Relaxed structures from a DFT study of gaseous HfCl3(acac); name: (acetylacetonato)trichlorohafnium

They can include metastable forms and fragments. An ion may have rearranged or come apart. Learned potentials proposed many of the starting structures.

The neutral form of HfCl3(acac) (5 C, 3 Cl, 7 H, 1 Hf and 2 O atoms, singlet), relaxed in ωB97X-D3(BJ):
18
pbc="F F F"
Hf -1.394 1.751 1.07
Cl -1.014 2.806 3.152
Cl -3.493 0.802 1.517
Cl -1.368 3.655 -0.302
C -0.892 -0.917 -2.489
C -0.517 -0.341 -1.155
O -1.291 0.553 -0.689
C 0.635 -0.782 -0.467
C 0.998 -0.263 0.77
C 2.222 -0.734 1.498
O 0.319 0.655 1.381
H -0.179 -1.676 -2.834
H -1.898 -1.356 -2.412
H -0.951 -0.097 -3.222
H 1.257 -1.553 -0.92
H 1.92 -1.126 2.481
H 2.88 0.129 1.682
H 2.767 -1.506 0.941

The cation of HfCl3(acac) (5 C, 3 Cl, 7 H, 1 Hf and 2 O atoms, charge +1, doublet), relaxed in ωB97X-D3(BJ):
18
pbc="F F F"
Hf -0.667 -0.866 2.407
Cl -1.711 -2.878 2.831
Cl -2.165 0.69 3.201
Cl 1.317 -1.037 3.561
C -0.676 -1.773 -2.062
C -0.392 -0.968 -0.844
O -0.716 -1.39 0.282
C 0.267 0.336 -0.992
C 0.592 1.21 0.15
C 1.268 2.512 -0.11
O 0.299 0.851 1.296
H -1.101 -2.747 -1.79
H 0.246 -1.901 -2.653
H -1.388 -1.218 -2.699
H 0.527 0.671 -2.001
H 2.205 2.342 -0.665
H 1.473 3.029 0.835
H 0.621 3.137 -0.749

The anion of HfCl3(acac) (5 C, 3 Cl, 7 H, 1 Hf and 2 O atoms, charge -1, doublet), relaxed in ωB97X-D3(BJ):
18
pbc="F F F"
Hf -0.737 -0.637 2.165
Cl -2.277 -2.491 2.036
Cl -2.148 0.561 3.794
Cl 1.114 -0.751 3.713
C -0.906 2.509 -0.842
C -0.468 1.18 -0.304
O -0.931 0.906 0.938
C 0.345 0.284 -1.001
C 0.763 -0.96 -0.523
C 1.642 -1.901 -1.293
O 0.389 -1.394 0.69
H -2.009 2.568 -0.888
H -0.504 2.685 -1.851
H -0.571 3.329 -0.181
H 0.68 0.583 -1.998
H 1.911 -1.488 -2.278
H 1.135 -2.871 -1.445
H 2.572 -2.11 -0.734

The neutral form of HfCl2(acac) (5 C, 2 Cl, 7 H, 1 Hf and 2 O atoms, doublet), relaxed in ωB97X-D3(BJ):
17
pbc="F F F"
Hf 0.287 1.282 2.087
Cl 1.555 0.485 3.91
Cl -0.672 3.41 2.429
C 1.99 0.587 -1.788
C 1.001 0.41 -0.682
O 1.256 1.174 0.427
C -0.101 -0.445 -0.725
C -1.061 -0.666 0.263
C -2.218 -1.603 0.136
O -0.999 -0.009 1.464
H 3.005 0.325 -1.445
H 1.737 -0.043 -2.651
H 2.02 1.641 -2.116
H -0.227 -1.014 -1.649
H -2.181 -2.374 0.924
H -2.22 -2.1 -0.843
H -3.171 -1.059 0.258

The cation of HfCl2(acac) (5 C, 2 Cl, 7 H, 1 Hf and 2 O atoms, charge +1, singlet), relaxed in ωB97X-D3(BJ):
17
pbc="F F F"
Hf 0.276 1.296 2.166
Cl 2.214 1.178 3.399
Cl -1.444 2.618 2.925
C -1.051 -2.458 0.461
C -0.483 -1.083 0.433
O -0.366 -0.498 1.599
C -0.097 -0.451 -0.755
C 0.444 0.838 -0.835
C 0.842 1.461 -2.125
O 0.63 1.579 0.23
H -2.046 -2.421 0.934
H -1.128 -2.897 -0.54
H -0.416 -3.091 1.102
H -0.223 -1.003 -1.685
H 0.271 2.395 -2.259
H 0.671 0.795 -2.979
H 1.907 1.741 -2.072

The anion of HfCl2(acac) (5 C, 2 Cl, 7 H, 1 Hf and 2 O atoms, charge -1, singlet), relaxed in ωB97X-D3(BJ):
17
pbc="F F F"
Hf -0.122 -1.211 -2.096
Cl 1.575 -1.219 -3.836
Cl -1.966 -2.62 -2.818
C 1.285 -1.492 1.927
C 0.69 -0.819 0.729
O 0.608 -1.652 -0.4
C 0.042 0.416 0.722
C -0.664 1.074 -0.286
C -1.185 2.476 -0.222
O -0.721 0.512 -1.572
H 1.327 -0.789 2.775
H 0.699 -2.377 2.259
H 2.318 -1.851 1.746
H 0.097 0.964 1.67
H -1.113 2.861 0.809
H -0.621 3.176 -0.878
H -2.248 2.551 -0.528
